Relaxed crystal structures

NaIrSe2 (P-3m1), relaxed in r2SCAN+rVV10:
{"group": "P-3m1", "cell": {"a": 3.802, "c": 6.458}, "sites": [["Na", "1a", 0, 0, 0], ["Ir", "1b", 0, 0, 0.5], ["Se", "2d", "1/3", "2/3", 0.3092]]}

NaIrSe2 (R-3m), relaxed in r2SCAN+rVV10:
{"group": "R-3m", "cell": {"a": 3.797, "c": 19.36}, "sites": [["Na", "3a", 0, 0, 0], ["Ir", "3b", 0, 0, 0.5], ["Se", "6c", 0, 0, 0.2305]]}

NaRhSe2 (P-3m1), relaxed in r2SCAN+rVV10:
{"group": "P-3m1", "cell": {"a": 3.765, "c": 6.546}, "sites": [["Na", "1a", 0, 0, 0], ["Rh", "1b", 0, 0, 0.5], ["Se", "2d", "1/3", "2/3", 0.3074]]}

NaRhSe2 (R-3m), relaxed in r2SCAN+rVV10:
{"group": "R-3m", "cell": {"a": 3.764, "c": 19.589}, "sites": [["Na", "3a", 0, 0, 0], ["Rh", "3b", 0, 0, 0.5], ["Se", "6c", 0, 0, 0.2311]]}
